Relaxed structures from a DFT study of SiCH3 adsorbed on Si-terminated C54-TiSi2(111)

They can include metastable forms and reference structures, such as a clean host or a free molecule. Learned potentials proposed many of the starting structures, and made any amorphous part.

A slab (CH3Si49Ti24), relaxed in rev-vdW-DF2 with the first 30 atoms held:
77
Lattice="11.8869 0 0 -3.2621 11.4608 0 0 0 22.5" pbc="T T F"
Si 0.07 2.651 6
Si 6.014 2.651 6
Si 2.945 6.471 6
Si 8.889 6.471 6
Si -0.123 10.292 6
Si 5.82 10.292 6
Si 3.042 1.896 6.934
Si 8.986 1.896 6.934
Si -0.026 5.716 6.934
Si 5.917 5.716 6.934
Si 2.849 9.536 6.934
Si 8.792 9.536 6.934
Ti 5.072 0.384 7.256
Ti 11.016 0.384 7.256
Ti 2.004 4.204 7.256
Ti 7.947 4.204 7.256
Ti -1.065 8.024 7.256
Ti 4.879 8.024 7.256
Ti -0.968 3.448 8.19
Ti 4.975 3.448 8.19
Ti 1.907 7.269 8.19
Ti 7.85 7.269 8.19
Ti -1.162 11.089 8.19
Ti 4.782 11.089 8.19
Si 1.062 1.936 8.512
Si 7.005 1.936 8.512
Si 3.937 5.757 8.512
Si 9.88 5.757 8.512
Si 0.868 9.577 8.512
Si 6.812 9.577 8.512
Si 4.026 1.208 9.446
Si 6.86 5.03 9.45
Si 9.938 1.21 9.464
Si 0.926 5.032 9.464
Si 3.805 8.84 9.459
Si -2.145 8.85 9.457
Si 2.925 3.433 9.73
Si 8.849 3.461 9.714
Si -0.146 7.274 9.736
Si 5.793 7.274 9.735
Si 2.74 11.085 9.735
Si 8.658 11.104 9.718
Si 5.902 2.698 10.545
Si 2.804 6.486 10.54
Si 8.744 6.526 10.538
Si -0.221 10.333 10.536
Si -0.039 2.72 10.609
Si 5.681 10.343 10.551
Ti 2.024 1.173 11.09
Ti -1.113 5.024 11.069
Ti 4.872 4.992 11.131
Ti 1.809 8.82 11.129
Ti 7.728 8.829 11.128
Ti 7.945 1.197 11.163
Ti 4.946 0.442 11.889
Ti 10.897 0.419 11.927
Ti 1.863 4.231 11.894
Ti 7.794 4.259 11.883
Ti -1.191 8.085 11.894
Ti 4.719 8.081 11.897
Si 9.937 2.818 12.2
Si -2.288 10.361 12.18
Si 3.813 2.714 12.285
Si 0.701 6.543 12.343
Si 6.67 6.564 12.256
Si 3.636 10.393 12.266
Si 6.149 2.605 12.905
Si 3.075 6.421 12.895
Si 8.998 6.473 12.895
Si 0.037 10.243 12.902
Si 5.966 10.234 12.917
Si 0.592 2.161 13.005
Si -0.261 4.333 13.432
C -0.584 4.744 15.247
H -1.061 5.73 15.34
H 10.641 3.985 15.688
H 0.365 4.755 15.801

A slab (CH3Si49Ti24), relaxed in rev-vdW-DF2 with the first 30 atoms held:
77
Lattice="11.8869 0 0 -3.2621 11.4608 0 0 0 22.5" pbc="T T F"
Si 0.07 2.651 6
Si 6.014 2.651 6
Si 2.945 6.471 6
Si 8.889 6.471 6
Si -0.123 10.292 6
Si 5.82 10.292 6
Si 3.042 1.896 6.934
Si 8.986 1.896 6.934
Si -0.026 5.716 6.934
Si 5.917 5.716 6.934
Si 2.849 9.536 6.934
Si 8.792 9.536 6.934
Ti 5.072 0.384 7.256
Ti 11.016 0.384 7.256
Ti 2.004 4.204 7.256
Ti 7.947 4.204 7.256
Ti -1.065 8.024 7.256
Ti 4.879 8.024 7.256
Ti -0.968 3.448 8.19
Ti 4.975 3.448 8.19
Ti 1.907 7.269 8.19
Ti 7.85 7.269 8.19
Ti -1.162 11.089 8.19
Ti 4.782 11.089 8.19
Si 1.062 1.936 8.512
Si 7.005 1.936 8.512
Si 3.937 5.757 8.512
Si 9.88 5.757 8.512
Si 0.868 9.577 8.512
Si 6.812 9.577 8.512
Si 9.979 1.207 9.432
Si 0.903 5.04 9.443
Si 3.998 1.227 9.483
Si 6.869 5.036 9.469
Si -2.135 8.848 9.453
Si 3.787 8.842 9.456
Si 8.847 3.417 9.733
Si 2.901 3.472 9.712
Si -0.148 7.281 9.742
Si 5.795 7.279 9.738
Si 2.705 11.084 9.734
Si 8.676 11.079 9.73
Si -0.043 2.709 10.524
Si 2.799 6.514 10.542
Si 8.765 6.515 10.53
Si -0.251 10.343 10.536
Si 5.719 10.304 10.539
Si 5.922 2.701 10.616
Ti 7.962 1.114 11.007
Ti 1.95 1.168 11.128
Ti -1.085 4.998 11.128
Ti 1.789 8.832 11.136
Ti 7.759 8.82 11.119
Ti 4.863 5.018 11.16
Ti 10.866 0.443 11.877
Ti 5.032 0.533 11.945
Ti 1.773 4.288 11.868
Ti 7.793 4.288 11.9
Ti -1.213 8.112 11.9
Ti 4.726 8.079 11.9
Si 3.697 2.738 12.178
Si 3.662 10.377 12.194
Si 9.67 2.705 12.268
Si 0.709 6.59 12.282
Si 6.67 6.597 12.282
Si -2.325 10.399 12.284
Si 0.142 2.601 12.886
Si 3.042 6.438 12.899
Si 9.001 6.457 12.89
Si 6.008 10.191 12.901
Si 0.029 10.336 12.884
Si 5.678 3.401 13.131
Si 7.489 1.957 13.367
H 8.905 1.121 15.232
C 7.877 1.506 15.164
H 7.186 0.727 15.514
H 7.781 2.389 15.811

A slab (CH3Si49Ti24), relaxed in rev-vdW-DF2 with the first 30 atoms held:
77
Lattice="11.8869 0 0 -3.2621 11.4608 0 0 0 22.5" pbc="T T F"
Si 0.07 2.651 6
Si 6.014 2.651 6
Si 2.945 6.471 6
Si 8.889 6.471 6
Si -0.123 10.292 6
Si 5.82 10.292 6
Si 3.042 1.896 6.934
Si 8.986 1.896 6.934
Si -0.026 5.716 6.934
Si 5.917 5.716 6.934
Si 2.849 9.536 6.934
Si 8.792 9.536 6.934
Ti 5.072 0.384 7.256
Ti 11.016 0.384 7.256
Ti 2.004 4.204 7.256
Ti 7.947 4.204 7.256
Ti -1.065 8.024 7.256
Ti 4.879 8.024 7.256
Ti -0.968 3.448 8.19
Ti 4.975 3.448 8.19
Ti 1.907 7.269 8.19
Ti 7.85 7.269 8.19
Ti -1.162 11.089 8.19
Ti 4.782 11.089 8.19
Si 1.062 1.936 8.512
Si 7.005 1.936 8.512
Si 3.937 5.757 8.512
Si 9.88 5.757 8.512
Si 0.868 9.577 8.512
Si 6.812 9.577 8.512
Si 0.948 5.019 9.446
Si 6.872 5.023 9.448
Si 3.996 1.198 9.454
Si 9.94 1.204 9.453
Si -2.133 8.842 9.462
Si 3.809 8.858 9.459
Si 2.907 3.423 9.715
Si 8.863 3.446 9.722
Si -0.14 7.255 9.725
Si 5.785 7.277 9.722
Si 2.731 11.096 9.713
Si 8.672 11.078 9.733
Si -0.05 2.668 10.537
Si 5.888 2.687 10.537
Si 2.81 6.529 10.543
Si -0.249 10.331 10.525
Si 8.818 6.49 10.7
Si 5.7 10.358 10.651
Ti 4.816 4.962 11.04
Ti 2 1.167 11.125
Ti 7.922 1.208 11.079
Ti -1.024 4.966 11.092
Ti 1.8 8.828 11.13
Ti 7.746 8.825 11.081
Ti 4.971 0.421 11.89
Ti 10.871 0.434 11.895
Ti 1.888 4.24 11.891
Ti 7.833 4.255 11.895
Ti -1.179 8.063 11.898
Ti 4.751 8.071 11.926
Si 3.847 2.72 12.245
Si 6.612 6.443 12.155
Si 3.749 10.405 12.245
Si 9.78 2.754 12.257
Si 0.77 6.538 12.266
Si -2.341 10.369 12.288
Si 0.226 2.59 12.893
Si 6.194 2.601 12.899
Si 3.121 6.376 12.9
Si 0.005 10.245 12.873
Si 6.119 10.181 13.095
Si 8.738 7.14 13.178
Si 6.609 8.024 13.911
C 6.174 7.548 15.694
H 6.189 6.452 15.793
H 5.162 7.913 15.925
H 6.888 7.984 16.406

A slab (CH3Si49Ti24), relaxed in rev-vdW-DF2 with the first 30 atoms held:
77
Lattice="11.8869 0 0 -3.2621 11.4608 0 0 0 22.5" pbc="T T F"
Si 0.07 2.651 6
Si 6.014 2.651 6
Si 2.945 6.471 6
Si 8.889 6.471 6
Si -0.123 10.292 6
Si 5.82 10.292 6
Si 3.042 1.896 6.934
Si 8.986 1.896 6.934
Si -0.026 5.716 6.934
Si 5.917 5.716 6.934
Si 2.849 9.536 6.934
Si 8.792 9.536 6.934
Ti 5.072 0.384 7.256
Ti 11.016 0.384 7.256
Ti 2.004 4.204 7.256
Ti 7.947 4.204 7.256
Ti -1.065 8.024 7.256
Ti 4.879 8.024 7.256
Ti -0.968 3.448 8.19
Ti 4.975 3.448 8.19
Ti 1.907 7.269 8.19
Ti 7.85 7.269 8.19
Ti -1.162 11.089 8.19
Ti 4.782 11.089 8.19
Si 1.062 1.936 8.512
Si 7.005 1.936 8.512
Si 3.937 5.757 8.512
Si 9.88 5.757 8.512
Si 0.868 9.577 8.512
Si 6.812 9.577 8.512
Si 3.998 1.217 9.463
Si 9.954 1.212 9.468
Si 0.92 5.025 9.452
Si 6.876 5.033 9.458
Si 3.799 8.846 9.454
Si -2.134 8.851 9.454
Si 8.877 3.447 9.746
Si 2.915 3.455 9.715
Si -0.169 7.254 9.714
Si 5.797 7.272 9.727
Si 8.682 11.087 9.727
Si 2.721 11.107 9.753
Si -0.053 2.704 10.533
Si 2.82 6.507 10.538
Si 8.765 6.519 10.541
Si -0.26 10.35 10.548
Si 5.721 10.332 10.547
Si 5.913 2.706 10.602
Ti 1.744 8.781 11.048
Ti 1.984 1.187 11.124
Ti -1.079 5.002 11.132
Ti 4.857 5.025 11.106
Ti 7.759 8.821 11.13
Ti 7.961 1.173 11.201
Ti 10.911 0.456 11.878
Ti 1.876 4.261 11.884
Ti 7.824 4.301 11.881
Ti -1.194 8.082 11.887
Ti 4.753 8.076 11.896
Ti 4.934 0.448 11.96
Si 3.85 2.759 12.22
Si 0.762 6.559 12.247
Si 9.748 2.754 12.294
Si 6.696 6.577 12.263
Si 3.469 10.211 12.254
Si -2.308 10.386 12.269
Si 0.199 2.619 12.887
Si 3.107 6.416 12.899
Si 9.035 6.444 12.9
Si 0.044 10.203 12.91
Si 5.8 10.444 12.917
Si 6.182 2.704 13.005
Si 7.002 0.568 13.658
C 7.33 0.538 15.524
H 8.221 1.139 15.756
H 4.231 10.967 15.864
H 6.465 0.958 16.055
